Relaxed structures from a DFT study of interstitial Li at the triple Shockley stacking fault (5,3) on (0001) in SiC (P63mc); 4H polytype

They can include metastable forms, forms that only their symmetry keeps from distorting, and reference structures, such as a clean host or a free molecule. Many lattices were held, and may come from another functional. Learned potentials proposed many of the starting structures, and made any amorphous part.

A periodic cell with the fault and a point defect at one site (144 C, 1 Li and 144 Si atoms, charge +1), relaxed in r2SCAN:
289
Lattice="9.2277 -5.3276 0 0 10.6552 0 -1.538 -0.8879 30.1988" pbc="T T T"
Si 0.001 0.001 -0.003
Si 3.078 0.001 -0.003
Si 1.54 2.665 -0.003
C 4.601 -2.66 1.895
C 7.631 -2.627 1.871
C 0.015 0.008 1.906
C 3.067 0.009 1.906
C 6.145 0.013 1.894
C 1.542 2.651 1.906
C 4.681 2.702 1.87
C 7.708 2.667 1.894
C -0.003 5.314 1.895
C 3.084 5.315 1.894
C 6.164 5.341 1.894
C 1.54 7.922 1.871
Si 6.127 -3.547 2.525
Si 1.539 -1.026 2.47
Si 4.614 -0.885 2.528
Si 7.675 -0.866 2.525
Si -0.119 1.846 2.47
Si 3.205 1.849 2.467
Si 6.182 1.781 2.525
Si 1.54 4.438 2.528
Si 7.694 4.442 2.528
Si 4.633 4.463 2.525
Si -0.008 7.079 2.525
Si 3.088 7.08 2.525
Li 1.551 0.895 3.162
C 6.153 -3.549 4.409
C 1.54 -0.876 4.401
C 4.615 -0.887 4.412
C 7.689 -0.888 4.409
C 0.012 1.771 4.401
C 3.068 1.771 4.4
C 6.153 1.779 4.408
C 1.539 4.44 4.412
C 4.617 4.44 4.408
C 7.691 4.441 4.412
C 0.003 7.103 4.409
C 3.076 7.103 4.409
Si 7.688 -4.441 5.048
Si 3.08 -1.777 5.048
Si 6.152 -1.775 5.05
Si 4.618 0.887 5.048
Si 0.001 3.556 5.048
Si 3.077 3.556 5.048
Si 6.154 3.553 5.05
Si 1.539 6.215 5.05
Si -0.002 8.878 5.048
Si 7.691 0.889 5.051
Si 4.615 6.216 5.05
Si 1.539 0.888 5.2
C 7.691 -4.438 6.938
C 3.074 -1.775 6.938
C 6.15 -1.775 6.937
C 4.612 0.889 6.938
C 7.689 0.888 6.937
C -0.001 3.55 6.938
C 3.076 3.55 6.938
C 6.153 3.552 6.937
C 1.538 6.214 6.937
C 4.614 6.216 6.937
C 0.002 8.88 6.938
C 1.538 0.888 7.012
Si 6.15 -3.551 7.57
Si 1.538 -0.908 7.595
Si 4.614 -0.888 7.571
Si 7.687 -0.887 7.57
Si -0.018 1.786 7.595
Si 3.093 1.786 7.595
Si 6.153 1.777 7.57
Si 1.538 4.44 7.571
Si 4.616 4.44 7.57
Si 7.689 4.439 7.571
Si 0 7.101 7.57
Si 3.075 7.101 7.57
C 6.15 -3.552 9.451
C 1.537 -0.893 9.464
C 4.612 -0.888 9.451
C 7.688 -0.888 9.451
C -0.005 1.778 9.464
C 3.079 1.778 9.465
C 6.151 1.776 9.451
C 1.537 4.439 9.451
C 4.613 4.439 9.451
C 7.689 4.44 9.451
C -0.001 7.103 9.451
C 3.074 7.102 9.451
Si 4.612 -2.665 10.084
Si 7.684 -2.662 10.09
Si -0.003 -0.002 10.09
Si 3.077 -0.002 10.09
Si 6.15 0 10.084
Si 1.537 2.666 10.09
Si 4.617 2.666 10.09
Si 7.689 2.663 10.084
Si -0.002 5.327 10.084
Si 3.075 5.327 10.084
Si 6.151 5.328 10.084
Si 1.537 7.986 10.09
C 4.612 -2.664 11.966
C 7.687 -2.663 11.969
C -0.002 0 11.969
C 3.075 0 11.969
C 6.15 0 11.966
C 1.537 2.664 11.969
C 4.615 2.665 11.97
C 7.689 2.664 11.966
C -0.001 5.327 11.966
C 3.075 5.327 11.965
C 6.151 5.328 11.966
C 1.537 7.989 11.969
Si 7.688 -4.439 12.598
Si 3.075 -1.777 12.598
Si 6.149 -1.775 12.598
Si 1.537 0.888 12.598
Si 4.613 0.888 12.598
Si 7.689 0.888 12.596
Si -0.002 3.552 12.598
Si 3.076 3.552 12.598
Si 6.152 3.553 12.598
Si 1.537 6.214 12.598
Si 4.613 6.216 12.596
Si -0.001 8.878 12.598
C 7.688 -4.439 14.48
C 3.075 -1.776 14.48
C 6.15 -1.775 14.48
C 1.537 0.888 14.48
C 4.613 0.888 14.48
C 7.688 0.888 14.479
C -0.002 3.552 14.48
C 3.075 3.552 14.48
C 6.151 3.552 14.48
C 1.537 6.214 14.48
C 4.612 6.215 14.479
C -0.001 8.879 14.48
Si 6.15 -3.552 15.107
Si 1.537 -0.888 15.108
Si 4.612 -0.888 15.108
Si 7.688 -0.888 15.108
Si -0.001 1.776 15.108
Si 3.075 1.776 15.108
Si 6.151 1.776 15.108
Si 1.537 4.439 15.108
Si 4.613 4.44 15.108
Si 7.689 4.44 15.108
Si -0.001 7.103 15.107
Si 3.075 7.103 15.108
C 6.151 -3.551 16.992
C 1.537 -0.888 16.992
C 4.613 -0.888 16.992
C 7.689 -0.888 16.992
C -0.001 1.776 16.992
C 3.075 1.776 16.992
C 6.151 1.776 16.992
C 1.537 4.44 16.992
C 4.613 4.44 16.992
C 7.689 4.44 16.992
C -0.001 7.103 16.991
C 3.075 7.103 16.992
Si 4.613 -2.664 17.622
Si 7.689 -2.664 17.622
Si -0.001 0 17.623
Si 3.075 0 17.622
Si 6.151 0 17.623
Si 1.537 2.664 17.623
Si 4.613 2.664 17.622
Si 7.689 2.664 17.622
Si -0.001 5.328 17.622
Si 3.075 5.328 17.623
Si 6.151 5.328 17.622
Si 1.537 7.991 17.622
C 4.613 -2.664 19.514
C 7.689 -2.664 19.514
C 0 0 19.514
C 3.075 0 19.514
C 6.151 0 19.514
C 1.537 2.664 19.514
C 4.613 2.664 19.514
C 7.689 2.664 19.514
C 0 5.328 19.514
C 3.076 5.328 19.514
C 6.151 5.328 19.514
C 1.538 7.991 19.514
Si 6.152 -3.552 20.136
Si 1.537 -0.888 20.136
Si 4.613 -0.888 20.136
Si 7.689 -0.888 20.136
Si -0.001 1.776 20.136
Si 3.075 1.776 20.136
Si 6.151 1.776 20.136
Si 1.537 4.44 20.136
Si 4.614 4.44 20.136
Si 7.689 4.44 20.137
Si 0 7.104 20.136
Si 3.075 7.104 20.136
C 6.152 -3.552 22.025
C 1.538 -0.888 22.025
C 4.614 -0.888 22.025
C 7.69 -0.888 22.025
C 0 1.776 22.025
C 3.075 1.776 22.025
C 6.151 1.776 22.025
C 1.538 4.44 22.025
C 4.614 4.44 22.025
C 7.69 4.44 22.025
C 0 7.104 22.025
C 3.076 7.104 22.025
Si 7.69 -4.44 22.647
Si 3.076 -1.776 22.647
Si 6.152 -1.776 22.646
Si 1.537 0.888 22.647
Si 4.613 0.888 22.646
Si 7.69 0.889 22.646
Si 0 3.552 22.647
Si 3.076 3.552 22.646
Si 6.152 3.552 22.647
Si 1.538 6.216 22.646
Si 4.614 6.216 22.646
Si 0 8.88 22.647
C 7.69 -4.44 24.539
C 3.076 -1.776 24.537
C 6.152 -1.776 24.537
C 1.538 0.888 24.539
C 4.613 0.888 24.537
C 7.69 0.888 24.537
C 0 3.552 24.537
C 3.076 3.551 24.537
C 6.152 3.552 24.538
C 1.538 6.216 24.537
C 4.615 6.216 24.537
C 0 8.88 24.539
Si 4.613 -2.663 25.161
Si 7.69 -2.664 25.162
Si 0 0 25.164
Si 3.076 0 25.162
Si 6.152 0 25.158
Si 1.538 2.664 25.162
Si 4.614 2.664 25.161
Si 7.69 2.664 25.162
Si 0 5.327 25.161
Si 3.076 5.328 25.158
Si 6.152 5.328 25.162
Si 1.538 7.992 25.162
C 4.613 -2.663 27.059
C 7.69 -2.663 27.061
C 0.001 0.001 27.065
C 3.077 0.001 27.061
C 6.153 0 27.054
C 1.539 2.664 27.061
C 4.616 2.665 27.059
C 7.691 2.664 27.061
C 0.001 5.327 27.059
C 3.077 5.328 27.054
C 6.152 5.328 27.061
C 1.539 7.992 27.061
Si 7.689 -4.439 27.678
Si 3.076 -1.775 27.677
Si 6.151 -1.773 27.671
Si 1.54 0.889 27.678
Si 4.618 0.888 27.671
Si 7.689 0.886 27.671
Si 0.001 3.552 27.677
Si 3.078 3.555 27.671
Si 6.153 3.552 27.677
Si 1.54 6.214 27.671
Si 4.612 6.216 27.671
Si 0.001 8.878 27.678
C 7.687 -4.436 29.577
C 3.076 -1.774 29.573
C 6.15 -1.77 29.564
C 1.544 0.891 29.577
C 4.622 0.889 29.563
C 7.689 0.883 29.563
C 0.001 3.55 29.573
C 3.081 3.558 29.563
C 6.155 3.554 29.573
C 1.542 6.21 29.563
C 4.609 6.217 29.563
C 0.001 8.875 29.577
Si 3.073 -3.551 30.194
Si 6.137 -3.542 30.172
Si 4.613 -0.883 30.194
Si 3.094 1.787 30.171
Si 6.158 1.777 30.194
Si -1.538 4.436 30.194
Si 1.542 4.436 30.194
Si 4.618 4.444 30.194
Si 0.002 7.086 30.172

A periodic cell with the fault and a point defect at one site (144 C, 1 Li and 144 Si atoms, charge +1), relaxed in r2SCAN:
289
Lattice="9.2277 -5.3276 0 0 10.6552 0 -1.538 -0.8879 30.1988" pbc="T T T"
Si 4.615 -2.665 0.016
Si 7.69 -2.664 0.016
Si 0.001 -0.001 0.016
Si 3.077 -0.001 0.017
Si 6.153 -0.001 0.016
Si 1.538 2.664 0.017
Si 4.616 2.664 0.017
Si 7.692 2.664 0.016
Si 0 5.328 0.016
Si 3.077 5.328 0.016
Si 6.154 5.328 0.016
Si 1.539 7.99 0.016
C 4.615 -2.665 1.904
C 7.691 -2.664 1.904
C 0.001 0 1.903
C 3.077 -0.001 1.904
C 6.153 0 1.904
C 1.539 2.663 1.904
C 4.615 2.663 1.904
C 7.691 2.664 1.904
C 0.001 5.327 1.904
C 3.077 5.327 1.904
C 6.154 5.327 1.904
C 1.539 7.99 1.904
Si 6.153 -3.552 2.53
Si 1.539 -0.889 2.53
Si 4.615 -0.889 2.53
Si 7.691 -0.888 2.53
Si 0.001 1.775 2.53
Si 3.077 1.775 2.53
Si 6.153 1.775 2.53
Si 1.539 4.439 2.53
Si 4.615 4.439 2.53
Si 7.691 4.439 2.53
Si 0.001 7.103 2.53
Si 3.077 7.103 2.53
C 6.153 -3.553 4.413
C 1.539 -0.889 4.413
C 4.615 -0.889 4.413
C 7.69 -0.889 4.413
C 0.001 1.775 4.413
C 3.077 1.775 4.413
C 6.153 1.775 4.413
C 1.539 4.439 4.413
C 4.615 4.439 4.413
C 7.691 4.439 4.413
C 0.001 7.103 4.413
C 3.077 7.103 4.413
Si 7.69 -4.44 5.044
Si 3.076 -1.777 5.044
Si 6.152 -1.777 5.044
Si 1.539 0.887 5.044
Si 4.615 0.887 5.044
Si 7.691 0.887 5.044
Si 0.001 3.551 5.044
Si 3.077 3.551 5.044
Si 6.153 3.551 5.044
Si 1.539 6.215 5.044
Si 4.615 6.215 5.044
Si 0.001 8.878 5.044
C 7.69 -4.441 6.936
C 3.076 -1.777 6.936
C 6.151 -1.777 6.936
C 1.538 0.886 6.936
C 4.614 0.887 6.936
C 7.69 0.887 6.936
C 0 3.55 6.936
C 3.076 3.55 6.936
C 6.152 3.55 6.936
C 1.538 6.214 6.936
C 4.614 6.214 6.936
C 0 8.878 6.936
Si 6.152 -3.553 7.558
Si 1.538 -0.889 7.559
Si 4.613 -0.889 7.558
Si 7.689 -0.889 7.558
Si 0 1.774 7.559
Si 3.076 1.774 7.558
Si 6.152 1.775 7.558
Si 1.538 4.438 7.558
Si 4.614 4.438 7.558
Si 7.69 4.438 7.558
Si 0 7.102 7.558
Si 3.076 7.102 7.558
C 6.151 -3.553 9.447
C 1.537 -0.89 9.447
C 4.613 -0.889 9.447
C 7.689 -0.89 9.447
C -0.001 1.774 9.447
C 3.075 1.774 9.447
C 6.151 1.775 9.447
C 1.537 4.437 9.447
C 4.613 4.438 9.447
C 7.69 4.438 9.446
C -0.001 7.102 9.447
C 3.075 7.102 9.447
Si 4.613 -2.665 10.068
Si 7.689 -2.665 10.069
Si 0 -0.002 10.07
Si 3.075 -0.002 10.07
Si 6.151 -0.001 10.068
Si 1.538 2.662 10.07
Si 4.613 2.662 10.069
Si 7.69 2.663 10.068
Si 0 5.325 10.068
Si 3.075 5.325 10.068
Si 6.152 5.326 10.068
Si 1.537 7.99 10.069
C 4.613 -2.665 11.959
C 7.689 -2.665 11.961
C 0 -0.001 11.961
C 3.075 -0.001 11.961
C 6.151 -0.001 11.959
C 1.538 2.662 11.961
C 4.614 2.663 11.96
C 7.69 2.663 11.959
C 0 5.326 11.959
C 3.076 5.326 11.959
C 6.152 5.327 11.959
C 1.538 7.99 11.961
Si 7.69 -4.441 12.58
Si 3.076 -1.777 12.58
Si 6.151 -1.777 12.579
Si 1.538 0.886 12.583
Si 4.614 0.887 12.58
Si 7.69 0.887 12.576
Si 0 3.55 12.58
Si 3.076 3.55 12.58
Si 6.153 3.551 12.579
Si 1.538 6.213 12.579
Si 4.614 6.214 12.577
Si 0 8.878 12.58
C 7.69 -4.44 14.475
C 3.076 -1.777 14.475
C 6.151 -1.776 14.472
C 1.538 0.887 14.479
C 4.614 0.887 14.475
C 7.69 0.887 14.467
C 0 3.551 14.474
C 3.077 3.551 14.475
C 6.154 3.552 14.472
C 1.538 6.213 14.472
C 4.614 6.215 14.467
C 0.001 8.878 14.475
Si 6.149 -3.553 15.087
Si 1.538 -0.89 15.094
Si 4.613 -0.888 15.093
Si 7.689 -0.886 15.087
Si -0.001 1.776 15.094
Si 3.078 1.776 15.094
Si 6.155 1.775 15.087
Si 1.538 4.438 15.093
Si 4.616 4.441 15.087
Si 7.691 4.439 15.093
Si -0.001 7.1 15.087
Si 3.078 7.1 15.087
C 6.146 -3.552 16.979
C 1.539 -0.894 16.993
C 4.613 -0.888 16.989
C 7.686 -0.883 16.979
C -0.004 1.778 16.993
C 3.081 1.778 16.993
C 6.159 1.776 16.98
C 1.538 4.437 16.989
C 4.618 4.444 16.98
C 7.692 4.44 16.989
C -0.002 7.097 16.979
C 3.079 7.097 16.979
Si 4.61 -2.664 17.61
Si 7.674 -2.655 17.587
Si 0 -0.001 17.612
Si 3.077 -0.001 17.612
Si 6.15 0.003 17.61
Si 1.538 2.664 17.612
Si 4.631 2.673 17.587
Si 7.695 2.663 17.61
Si -0.002 5.323 17.61
Si 3.079 5.323 17.61
Si 6.155 5.331 17.61
Si 1.538 7.972 17.587
C 4.599 -2.662 19.509
C 7.627 -2.628 19.485
C 0.013 0.006 19.521
C 3.064 0.006 19.521
C 6.143 0.012 19.509
C 1.538 2.649 19.521
C 4.677 2.699 19.486
C 7.706 2.666 19.509
C -0.005 5.312 19.509
C 3.082 5.312 19.509
C 6.162 5.34 19.509
C 1.538 7.918 19.485
Si 6.125 -3.548 20.14
Si 1.539 -1.031 20.084
Si 4.612 -0.887 20.142
Si 7.673 -0.867 20.14
Si -0.123 1.846 20.084
Si 3.199 1.846 20.084
Si 6.18 1.779 20.14
Si 1.539 4.436 20.142
Si 7.693 4.44 20.142
Si 4.632 4.461 20.14
Si -0.01 7.077 20.14
Si 3.087 7.077 20.14
Li 1.537 0.887 20.773
C 6.152 -3.551 22.024
C 1.539 -0.877 22.016
C 4.615 -0.889 22.026
C 7.689 -0.889 22.024
C 0.01 1.77 22.016
C 3.066 1.769 22.016
C 6.152 1.777 22.024
C 1.539 4.44 22.026
C 4.616 4.438 22.024
C 7.69 4.439 22.026
C 0.002 7.102 22.024
C 3.075 7.102 22.024
Si 7.688 -4.444 22.658
Si 3.081 -1.777 22.658
Si 6.152 -1.777 22.66
Si 4.617 0.884 22.658
Si 7.69 0.887 22.661
Si 0.002 3.555 22.658
Si 3.075 3.555 22.658
Si 6.153 3.551 22.66
Si 1.539 6.215 22.66
Si 4.614 6.215 22.661
Si -0.004 8.878 22.658
Si 1.539 0.887 22.809
C 7.692 -4.44 24.541
C 3.075 -1.775 24.541
C 6.153 -1.777 24.541
C 4.613 0.887 24.542
C 7.69 0.887 24.54
C 0.001 3.55 24.542
C 3.076 3.55 24.542
C 6.152 3.551 24.541
C 1.539 6.215 24.541
C 4.614 6.215 24.54
C 0.002 8.88 24.541
C 1.539 0.887 24.616
Si 4.616 -2.665 25.18
Si 7.69 -2.664 25.182
Si -0.016 -0.011 25.203
Si 3.094 -0.011 25.203
Si 6.154 -0.001 25.18
Si 1.539 2.683 25.204
Si 4.615 2.664 25.181
Si 7.689 2.662 25.18
Si 0 5.329 25.18
Si 3.077 5.329 25.18
Si 6.151 5.327 25.18
Si 1.539 7.99 25.181
C 4.615 -2.664 27.066
C 7.691 -2.664 27.068
C -0.003 -0.003 27.079
C 3.081 -0.003 27.079
C 6.153 0 27.066
C 1.539 2.668 27.079
C 4.615 2.663 27.068
C 7.691 2.663 27.066
C 0.001 5.327 27.066
C 3.077 5.327 27.066
C 6.153 5.327 27.066
C 1.539 7.992 27.068
Si 7.687 -4.439 27.703
Si 3.078 -1.78 27.703
Si 6.152 -1.776 27.697
Si 1.539 0.887 27.704
Si 4.618 0.889 27.703
Si 7.691 0.888 27.697
Si -0.002 3.554 27.703
Si 3.08 3.554 27.703
Si 6.153 3.552 27.697
Si 1.539 6.215 27.697
Si 4.615 6.215 27.697
Si 0 8.875 27.703
C 7.69 -4.44 29.581
C 3.077 -1.778 29.581
C 6.153 -1.776 29.578
C 1.539 0.887 29.581
C 4.616 0.888 29.581
C 7.691 0.888 29.578
C 0 3.552 29.581
C 3.078 3.552 29.581
C 6.153 3.552 29.578
C 1.539 6.215 29.578
C 4.615 6.215 29.578
C 0.001 8.878 29.581

A periodic cell with the fault and a point defect at one site (144 C, 1 Li and 144 Si atoms, charge +1), relaxed in r2SCAN:
289
Lattice="9.2277 -5.3276 0 0 10.6552 0 -1.538 -0.8879 30.1988" pbc="T T T"
Si 4.615 -2.663 0.006
Si 7.691 -2.663 0.006
Si 0.001 0.001 0.006
Si 3.077 0.001 0.006
Si 6.153 0.001 0.006
Si 1.539 2.664 0.006
Si 4.615 2.664 0.006
Si 7.691 2.664 0.006
Si 0.001 5.328 0.006
Si 3.077 5.328 0.006
Si 6.153 5.328 0.006
Si 1.539 7.992 0.006
C 4.615 -2.663 1.9
C 7.691 -2.663 1.9
C 0.001 0.001 1.9
C 3.077 0.001 1.9
C 6.153 0.001 1.9
C 1.539 2.665 1.9
C 4.615 2.665 1.9
C 7.691 2.665 1.9
C 0.001 5.328 1.9
C 3.077 5.329 1.9
C 6.153 5.328 1.9
C 1.539 7.992 1.9
Si 6.153 -3.551 2.52
Si 1.539 -0.887 2.519
Si 4.615 -0.887 2.519
Si 7.691 -0.887 2.52
Si 0.001 1.776 2.519
Si 3.077 1.777 2.519
Si 6.153 1.776 2.519
Si 1.539 4.441 2.519
Si 4.615 4.44 2.519
Si 7.691 4.44 2.52
Si 0.001 7.104 2.52
Si 3.077 7.104 2.52
C 6.153 -3.551 4.41
C 1.538 -0.887 4.409
C 4.615 -0.888 4.409
C 7.691 -0.888 4.41
C 0.001 1.776 4.409
C 3.077 1.776 4.409
C 6.153 1.776 4.409
C 1.539 4.44 4.409
C 4.614 4.44 4.409
C 7.69 4.44 4.41
C 0.001 7.104 4.41
C 3.077 7.104 4.41
Si 7.69 -4.439 5.035
Si 3.076 -1.775 5.033
Si 6.152 -1.776 5.035
Si 1.539 0.888 5.034
Si 4.614 0.888 5.034
Si 7.69 0.888 5.035
Si 0.002 3.551 5.033
Si 3.077 3.552 5.034
Si 6.152 3.551 5.033
Si 1.538 6.216 5.035
Si 4.615 6.216 5.035
Si 0.001 8.879 5.035
C 7.689 -4.44 6.933
C 3.075 -1.774 6.93
C 6.152 -1.776 6.933
C 1.538 0.888 6.932
C 4.613 0.888 6.932
C 7.69 0.887 6.933
C 0.002 3.55 6.93
C 6.149 3.55 6.93
C 3.075 3.551 6.932
C 1.538 6.216 6.933
C 4.613 6.216 6.933
C -0.001 8.879 6.933
Si 1.537 -0.888 7.548
Si 4.613 -0.888 7.547
Si 7.693 -0.891 7.545
Si 0 1.775 7.547
Si 3.075 1.775 7.547
Si 6.151 1.775 7.548
Si 1.538 4.439 7.547
Si 4.613 4.439 7.547
Si 7.685 4.437 7.545
Si 3.075 7.107 7.545
Si 6.151 -3.552 7.55
Si -0.001 7.103 7.55
C 6.151 -3.552 9.445
C 1.535 -0.886 9.444
C 4.615 -0.886 9.444
C 7.699 -0.894 9.436
C 0 1.773 9.444
C 3.075 1.775 9.442
C 6.15 1.772 9.444
C 1.54 4.439 9.444
C 4.61 4.439 9.444
C 7.679 4.433 9.436
C -0.001 7.103 9.445
C 3.075 7.114 9.436
Si -0.016 -0.009 10.04
Si 6.165 -0.009 10.04
Si 3.075 5.344 10.04
Si 4.615 -2.661 10.064
Si 7.691 -2.668 10.064
Si 3.075 0.002 10.062
Si 1.54 2.662 10.062
Si 4.61 2.662 10.062
Si 7.687 2.659 10.064
Si 0.003 5.327 10.064
Si 6.146 5.327 10.064
Si 1.535 7.994 10.064
C -0.063 -0.036 11.934
C 6.212 -0.036 11.934
C 3.075 5.398 11.934
C 4.618 -2.651 11.958
C 7.698 -2.675 11.958
C 3.075 0.013 11.968
C 1.549 2.656 11.968
C 4.601 2.656 11.968
C 7.679 2.652 11.958
C 0.013 5.324 11.958
C 6.137 5.324 11.958
C 1.532 8.004 11.958
Si 1.414 0.816 12.536
Si 4.735 0.817 12.537
Si 3.075 3.692 12.536
Si 7.662 -4.443 12.59
Si 3.075 -1.774 12.593
Si 6.167 -1.798 12.59
Si 7.716 0.884 12.59
Si 0.001 3.55 12.593
Si 6.149 3.55 12.593
Si 1.527 6.24 12.59
Si 4.623 6.24 12.59
Si -0.017 8.857 12.59
Li 3.073 1.774 13.222
C 7.69 -4.441 14.475
C 3.075 -1.777 14.477
C 6.152 -1.775 14.475
C 1.547 0.893 14.468
C 4.603 0.893 14.468
C 7.689 0.887 14.475
C 3.076 3.54 14.468
C -0.001 3.552 14.477
C 6.152 3.552 14.477
C 1.539 6.216 14.475
C 4.612 6.216 14.475
C -0.001 8.88 14.475
Si 6.152 -3.552 15.111
Si 1.539 -0.893 15.109
Si 4.612 -0.893 15.109
Si 7.689 -0.888 15.111
Si -0.003 1.779 15.109
Si 6.154 1.78 15.109
Si 1.533 4.44 15.109
Si 4.618 4.44 15.109
Si 7.689 4.44 15.111
Si 0 7.103 15.111
Si 3.076 7.103 15.111
Si 3.076 1.776 15.259
C 6.152 -3.552 16.991
C 1.539 -0.886 16.993
C 4.613 -0.886 16.993
C 7.689 -0.888 16.992
C 0.002 1.776 16.993
C 6.15 1.776 16.993
C 1.539 4.438 16.993
C 4.613 4.438 16.993
C 7.69 4.44 16.992
C 0 7.104 16.991
C 3.076 7.103 16.992
C 3.076 1.776 17.067
Si 4.614 -2.665 17.63
Si 7.688 -2.663 17.63
Si -0.001 0 17.632
Si 6.153 0 17.632
Si 7.691 2.664 17.63
Si -0.001 5.329 17.63
Si 3.076 5.329 17.632
Si 6.153 5.329 17.63
Si 1.538 7.99 17.63
Si 3.076 -0.02 17.655
Si 1.521 2.674 17.655
Si 4.631 2.674 17.655
C 4.614 -2.664 19.517
C 7.69 -2.664 19.517
C 0.001 0 19.519
C 3.076 -0.004 19.531
C 6.152 0 19.519
C 1.534 2.666 19.531
C 4.618 2.666 19.531
C 7.69 2.664 19.517
C 0 5.328 19.517
C 3.076 5.327 19.519
C 6.152 5.328 19.517
C 1.538 7.991 19.517
Si 6.152 -3.552 20.148
Si 7.69 -0.888 20.149
Si 7.69 4.44 20.149
Si 0 7.104 20.149
Si 3.076 7.104 20.149
Si 1.535 -0.89 20.154
Si 4.617 -0.89 20.154
Si -0.003 1.775 20.154
Si 3.076 1.776 20.155
Si 6.155 1.775 20.154
Si 1.537 4.443 20.154
Si 4.615 4.443 20.154
C 6.152 -3.552 22.03
C 1.537 -0.889 22.033
C 4.615 -0.889 22.033
C 7.69 -0.888 22.03
C -0.001 1.775 22.033
C 3.076 1.776 22.034
C 6.153 1.775 22.033
C 1.538 4.441 22.033
C 4.614 4.441 22.033
C 7.689 4.439 22.03
C 0 7.103 22.03
C 3.076 7.104 22.03
Si 7.689 -4.44 22.662
Si 3.076 -1.776 22.662
Si 6.153 -1.776 22.662
Si 1.537 0.888 22.663
Si 4.615 0.888 22.663
Si 7.691 0.887 22.662
Si 0 3.552 22.662
Si 3.076 3.553 22.663
Si 6.152 3.552 22.662
Si 1.538 6.217 22.662
Si 4.614 6.217 22.662
Si -0.001 8.879 22.662
C 7.69 -4.44 24.544
C 3.076 -1.776 24.544
C 6.153 -1.776 24.544
C 1.538 0.888 24.544
C 4.614 0.888 24.544
C 7.691 0.888 24.544
C 0 3.552 24.544
C 3.076 3.552 24.544
C 6.152 3.552 24.544
C 1.538 6.216 24.544
C 4.614 6.216 24.544
C 0 8.879 24.544
Si 4.614 -2.663 25.177
Si 7.69 -2.664 25.177
Si 0 0 25.177
Si 3.076 0 25.177
Si 6.153 0 25.177
Si 1.538 2.664 25.177
Si 4.614 2.664 25.177
Si 7.69 2.664 25.177
Si 0.001 5.328 25.177
Si 3.076 5.328 25.177
Si 6.152 5.328 25.177
Si 1.538 7.992 25.177
C 4.615 -2.663 27.067
C 7.691 -2.663 27.066
C 0.001 0 27.066
C 3.077 0.001 27.067
C 6.153 0.001 27.066
C 1.539 2.664 27.067
C 4.615 2.664 27.066
C 7.691 2.664 27.067
C 0.001 5.328 27.067
C 3.077 5.328 27.066
C 6.153 5.328 27.067
C 1.539 7.992 27.066
Si 7.691 -4.439 27.69
Si 3.077 -1.775 27.691
Si 6.153 -1.775 27.69
Si 1.539 0.888 27.69
Si 4.615 0.889 27.69
Si 7.691 0.888 27.69
Si 0.001 3.552 27.691
Si 3.077 3.552 27.69
Si 6.153 3.552 27.691
Si 1.539 6.216 27.69
Si 4.615 6.216 27.69
Si 0.001 8.88 27.69
C 7.691 -4.439 29.576
C 3.077 -1.775 29.576
C 6.153 -1.775 29.576
C 1.539 0.889 29.576
C 4.615 0.889 29.576
C 7.691 0.889 29.576
C 0.001 3.552 29.576
C 3.077 3.552 29.576
C 6.153 3.552 29.576
C 1.539 6.216 29.576
C 4.615 6.216 29.576
C 0.001 8.88 29.576
